Relaxed point defects in PtGe2 (Pnnm)

Each is one defect in a periodic cell, named by the atoms that it adds and removes. Nearby atoms may have rearranged, and its site needn't be the most stable one. Unless it was free, the lattice is the bulk crystal's, which may come from another functional.

Sb in place of one Pt atom (Ge32Pt15Sb), relaxed in r2SCAN:
48
Lattice="-5.7629 -6.2267 5.9234 5.7629 -6.2267 5.9234 5.7629 6.2267 5.9234" pbc="T T T"
Sb 0 0 0
Ge -0.953 -2.308 2.939
Pt 0 0 2.923
Pt -2.848 -3.088 4.42
Pt 2.852 -3.103 4.429
Ge 3.832 0.777 4.43
Ge 1.898 -0.786 4.465
Pt 0 -6.227 5.923
Ge 0.959 -3.905 5.923
Ge -0.952 -2.32 5.923
Ge 4.713 -2.274 5.923
Pt 0 0 5.923
Pt 5.763 0 5.923
Ge 4.761 3.626 5.923
Ge 1.852 -7.078 7.407
Ge -1.852 -5.376 7.407
Pt -2.848 -3.088 7.427
Pt 2.852 -3.103 7.418
Ge 1.898 -0.786 7.382
Ge 3.832 0.777 7.416
Ge -3.667 -7.038 7.642
Ge 3.667 -5.415 7.642
Pt 5.763 0 8.835
Ge -0.946 -8.547 8.901
Pt 0 -6.227 8.935
Ge 0.946 -3.906 8.901
Ge 6.716 -3.918 8.862
Ge -0.953 -2.308 8.908
Ge 4.817 -2.32 8.869
Pt 0 0 8.924
Ge 6.709 2.32 8.869
Ge 2.096 -0.812 10.128
Ge 9.43 0.812 10.128
Pt 8.611 -3.139 10.344
Ge 1.931 -7.003 10.354
Ge 3.865 -5.44 10.389
Pt 2.911 -3.123 10.352
Ge 7.615 -0.851 10.364
Ge 3.911 0.851 10.364
Ge 1.002 -9.853 11.847
Ge 1.05 -3.953 11.847
Ge 6.715 -3.907 11.847
Ge 4.804 -2.322 11.847
Ge 1.931 -7.003 13.34
Ge 3.865 -5.44 13.305
Pt 2.911 -3.123 13.342
Pt 8.611 -3.139 13.35
Ge 6.716 -3.918 14.832

Sb in place of one Ge atom (Ge31Pt16Sb), relaxed in r2SCAN:
48
Lattice="-5.7629 -6.2267 5.9234 5.7629 -6.2267 5.9234 5.7629 6.2267 5.9234" pbc="T T T"
Ge -0.929 -2.322 2.91
Pt 0.008 -0.006 2.956
Pt -2.837 -3.088 4.265
Pt 2.867 -3.124 4.455
Ge 1.897 -0.796 4.451
Ge 3.851 0.782 4.451
Pt -0.033 -6.212 5.923
Ge 0.927 -3.885 5.923
Ge -1.051 -2.336 5.923
Ge 4.695 -2.216 5.923
Ge 4.832 3.869 5.923
Ge -3.831 -7.027 7.419
Ge 1.897 -7.017 7.386
Ge 3.845 -5.454 7.397
Ge -1.91 -5.422 7.435
Pt 2.867 -3.124 7.391
Ge 1.897 -0.796 7.396
Ge 3.851 0.782 7.396
Pt -2.837 -3.088 7.582
Ge -0.973 -8.549 8.891
Pt 0.003 -6.233 8.894
Ge 0.98 -3.92 8.887
Ge -0.929 -2.322 8.937
Ge 4.79 -2.322 8.88
Pt 0.008 -0.006 8.891
Pt 5.766 -0.007 8.876
Ge 6.742 2.306 8.883
Ge 6.719 -3.911 8.962
Ge 1.938 -7.003 10.335
Ge 3.858 -5.431 10.349
Pt 2.895 -3.115 10.34
Ge 3.852 0.804 10.335
Pt 8.639 -3.118 10.436
Ge 1.932 -0.801 10.351
Ge 7.66 -0.79 10.385
Ge 9.608 0.773 10.373
Sb 1.003 -10.082 11.847
Pt 0.029 -6.218 11.847
Pt 5.731 -6.24 11.847
Ge 1.013 -3.915 11.847
Ge 6.686 -3.908 11.847
Ge 4.771 -2.31 11.847
Pt 0.006 -0.064 11.847
Ge 3.858 -5.431 13.345
Pt 8.639 -3.118 13.258
Ge 1.938 -7.003 13.359
Pt 2.895 -3.115 13.354
Ge 6.719 -3.911 14.732
